Relaxed structures: Fm-3m VN(100) on P6/mmm SrAg5(10-10)

6 cells of VN(100) on 2 of SrAg5(10-10), with [011] along [1-210]; the film is strained by +4.6% and −1.7% in the plane and −0.6% along its normal. The learned potential PET-MAD placed the film on the substrate, for up to three pairs of terminations. DFT then relaxed up to 6 Å on each side of the interface, with the rest of the substrate held and the rest of the film rigid, and the same atoms of each slab alone.

The interface (30 Ag, 36 N, 6 Sr and 36 V atoms), relaxed in r2SCAN+rVV10:
108
Lattice="0 5.6969 0 -9.0961 0 0 0 0 40.32" pbc="T T F"
Ag -4.553 0.001 7.349
Ag -0.005 0.001 7.349
Ag -6.826 1.386 8.085
Ag -2.278 1.386 8.085
Ag -6.826 4.315 8.085
Ag -2.278 4.315 8.085
Ag -4.552 2.851 8.7
Ag -0.004 2.851 8.7
Sr -4.551 0.001 10.467
Sr -0.003 0.001 10.467
Ag -6.823 2.85 10.464
Ag -2.275 2.85 10.464
Ag -4.548 2.848 12.086
Ag 0 2.848 12.086
Ag -6.822 1.424 12.909
Ag -2.274 1.424 12.909
Ag -6.822 4.273 12.909
Ag -2.274 4.273 12.909
Ag -4.548 0 13.731
Ag 0 0 13.731
Ag -6.822 0 15.376
Ag -2.274 0 15.376
Sr -4.548 2.848 15.376
Sr 0 2.848 15.376
Ag -4.547 0.001 16.983
Ag -0.002 0.001 16.99
Ag -6.825 1.423 17.874
Ag -2.274 1.419 17.865
Ag -6.822 4.28 17.878
Ag -2.274 4.285 17.868
Ag -9.095 2.856 18.622
Ag -4.552 2.851 18.614
Sr -9.012 0.014 20.192
Sr -4.632 0 20.172
Ag -2.28 2.845 20.295
Ag -6.823 2.842 20.378
N -2.281 0.013 22.582
N -2.292 2.864 22.594
N -8.467 0.001 22.704
N -5.186 0.023 22.682
N -8.43 2.856 22.837
N -5.252 2.866 22.831
V -6.818 1.251 22.908
V -3.661 4.229 22.947
V -6.82 4.462 22.915
V -3.695 1.516 22.972
V -0.917 1.504 22.952
V -0.871 4.197 22.979
V -2.303 0.015 24.702
V -8.379 0.141 24.782
N -6.751 1.436 24.823
V -8.355 2.676 24.811
V -2.308 2.87 24.811
V -5.32 3.027 24.81
N -6.931 4.277 24.826
V -5.328 5.581 24.757
N -3.819 1.434 24.858
N -0.857 1.431 24.87
N -3.748 4.304 24.868
N -0.774 4.293 24.862
N -2.274 0.023 26.828
N -8.269 0.017 26.857
N -5.385 0.003 26.854
V -3.799 1.296 26.946
V -6.804 1.603 26.904
N -8.435 2.854 26.864
N -5.219 2.87 26.865
N -2.298 2.868 26.899
V -6.832 4.109 26.895
V -0.757 4.428 26.938
V -0.733 1.296 26.958
V -3.792 4.43 26.97
V -8.384 0.012 28.89
V -5.352 0.012 28.89
V -2.32 0.012 28.89
N -6.868 1.437 28.89
N -3.836 1.437 28.89
N -0.804 1.437 28.89
V -8.384 2.861 28.89
V -5.352 2.861 28.89
V -2.32 2.861 28.89
N -6.868 4.285 28.89
N -3.836 4.285 28.89
N -0.804 4.285 28.89
N -8.374 0.013 30.913
N -5.342 0.013 30.913
N -2.31 0.013 30.913
N -8.374 2.861 30.913
N -5.342 2.861 30.913
N -2.31 2.861 30.913
V -6.859 1.435 31.003
V -3.827 1.435 31.003
V -0.795 1.435 31.003
V -6.859 4.284 31.003
V -3.827 4.284 31.003
V -0.795 4.284 31.003
V -8.385 0.014 32.802
V -5.353 0.014 32.802
V -2.321 0.014 32.802
V -8.385 2.863 32.802
V -5.353 2.863 32.802
V -2.321 2.863 32.802
N -6.864 1.441 33.03
N -3.832 1.441 33.03
N -0.8 1.441 33.03
N -6.864 4.29 33.03
N -3.832 4.29 33.03
N -0.8 4.29 33.03

The strained slab of Fm-3m VN(100) alone (36 N and 36 V atoms), relaxed in r2SCAN+rVV10:
72
Lattice="0 5.6969 0 -9.0961 0 0 0 0 24" pbc="T T F"
N -8.474 2.787 6.842
N -5.459 2.811 6.81
N -2.461 2.897 6.849
N -2.491 0.021 6.942
N -5.538 5.695 6.905
N -8.534 5.653 7.001
V -6.916 1.459 7.126
V -3.801 1.504 7.109
V -0.937 1.478 7.135
V -0.898 4.114 7.122
V -6.97 4.18 7.116
V -4.157 4.286 7.109
V -8.584 2.976 8.924
V -5.505 2.958 8.899
V -2.51 0.173 8.963
N -7.008 1.429 8.987
N -4.115 1.423 8.999
N -0.873 1.412 9.02
V -2.509 2.678 8.962
N -7.039 4.268 9.034
N -3.919 4.269 8.996
N -1.081 4.269 8.995
V -5.52 5.575 8.994
V -8.585 5.54 9.053
V -3.951 1.293 11.05
V -0.897 1.267 11.046
N -8.573 2.83 11
N -5.369 2.838 10.984
N -2.47 2.825 11.032
V -0.886 4.351 11.019
N -8.418 5.678 11.042
N -5.549 5.682 11.028
N -2.421 5.671 11.005
V -6.951 1.607 11.089
V -6.94 4.07 11.108
V -3.941 4.381 11.067
N -7.059 1.418 13.032
N -4.027 1.418 13.032
N -0.995 1.418 13.032
V -8.575 2.842 13.032
V -5.543 2.842 13.032
V -2.511 2.842 13.032
N -7.059 4.266 13.032
N -4.027 4.266 13.032
N -0.995 4.266 13.032
V -8.575 5.691 13.032
V -5.543 5.691 13.032
V -2.511 5.691 13.032
V -7.05 1.416 15.144
V -4.018 1.416 15.144
V -0.986 1.416 15.144
N -8.566 2.842 15.054
N -5.534 2.842 15.054
N -2.502 2.842 15.054
V -7.05 4.265 15.144
V -4.018 4.265 15.144
V -0.986 4.265 15.144
N -8.566 5.691 15.054
N -5.534 5.691 15.054
N -2.502 5.691 15.054
V -8.576 2.844 16.943
V -5.544 2.844 16.943
V -2.512 2.844 16.943
V -8.576 5.692 16.943
V -5.544 5.692 16.943
V -2.512 5.692 16.943
N -7.056 1.423 17.171
N -4.024 1.423 17.171
N -0.992 1.423 17.171
N -7.056 4.271 17.171
N -4.024 4.271 17.171
N -0.992 4.271 17.171

The interface (30 Ag, 36 N, 6 Sr and 36 V atoms), relaxed in r2SCAN+rVV10:
108
Lattice="0 5.6969 0 -9.0961 0 0 0 0 38.4" pbc="T T F"
Ag -6.827 0.001 6.553
Ag -2.279 0.001 6.553
Sr -4.548 2.85 6.613
Sr 0 2.85 6.613
Ag -4.554 0.003 8.185
Ag -0.006 0.003 8.185
Ag -6.824 1.429 8.976
Ag -2.276 1.429 8.976
Ag -6.823 4.263 8.976
Ag -2.275 4.263 8.976
Ag -4.55 2.848 9.822
Ag -0.002 2.848 9.822
Sr -4.548 0 11.439
Sr 0 0 11.439
Ag -6.822 2.848 11.439
Ag -2.274 2.848 11.439
Ag -4.548 2.848 13.083
Ag 0 2.848 13.083
Ag -6.822 1.424 13.906
Ag -2.274 1.424 13.906
Ag -6.822 4.273 13.906
Ag -2.274 4.273 13.906
Ag -4.548 0 14.728
Ag 0 0 14.728
Ag -6.817 0.004 16.338
Ag -2.276 0.007 16.407
Sr -4.505 2.845 16.384
Sr -0.021 2.846 16.355
Ag -4.524 5.691 18.212
Ag -0.03 5.695 18.185
Ag -6.827 1.43 18.698
Ag -6.821 4.255 18.685
Ag -2.283 4.217 18.839
Ag -2.283 1.443 18.89
Ag -9.038 2.852 19.446
Ag -4.624 2.841 19.511
N -2.253 0.046 21.474
N -8.419 5.627 21.466
N -5.358 5.662 21.567
V -6.958 1.259 21.742
N -8.371 2.81 21.706
N -5.35 2.814 21.726
V -0.886 4.344 21.746
V -3.796 1.23 21.755
V -0.69 1.319 21.774
N -2.269 2.862 21.756
V -6.906 4.383 21.758
V -3.743 4.405 21.773
V -5.322 2.65 23.611
V -2.279 5.563 23.586
V -8.355 5.657 23.559
V -5.314 0.136 23.662
N -6.902 1.388 23.684
N -3.703 1.407 23.671
N -0.785 1.392 23.682
V -2.277 3.008 23.72
N -0.704 4.25 23.687
N -6.829 4.252 23.669
N -3.895 4.255 23.682
V -8.328 2.821 23.768
V -3.819 1.545 25.726
V -6.887 1.561 25.745
N -8.489 2.824 25.747
N -5.356 2.838 25.685
N -2.208 2.82 25.728
V -6.904 4.105 25.711
V -3.809 4.092 25.718
N -8.292 5.672 25.673
N -5.34 5.691 25.734
N -2.404 5.667 25.672
V -0.806 1.178 25.783
V -0.81 4.438 25.795
N -6.844 1.4 27.717
N -3.812 1.4 27.717
N -0.779 1.4 27.717
V -8.36 2.825 27.717
V -5.328 2.825 27.717
V -2.296 2.825 27.717
N -6.844 4.249 27.717
N -3.812 4.249 27.717
N -0.779 4.249 27.717
V -8.36 5.673 27.717
V -5.328 5.673 27.717
V -2.296 5.673 27.717
N -8.35 2.825 29.739
N -5.318 2.825 29.739
N -2.286 2.825 29.739
N -8.35 5.673 29.739
N -5.318 5.673 29.739
N -2.286 5.673 29.739
V -6.835 1.399 29.829
V -3.803 1.399 29.829
V -0.771 1.399 29.829
V -6.835 4.247 29.829
V -3.803 4.247 29.829
V -0.771 4.247 29.829
V -8.361 2.826 31.628
V -5.329 2.826 31.628
V -2.297 2.826 31.628
V -8.361 5.675 31.628
V -5.329 5.675 31.628
V -2.297 5.675 31.628
N -6.84 1.405 31.856
N -3.808 1.405 31.856
N -0.776 1.405 31.856
N -6.84 4.253 31.856
N -3.808 4.253 31.856
N -0.776 4.253 31.856
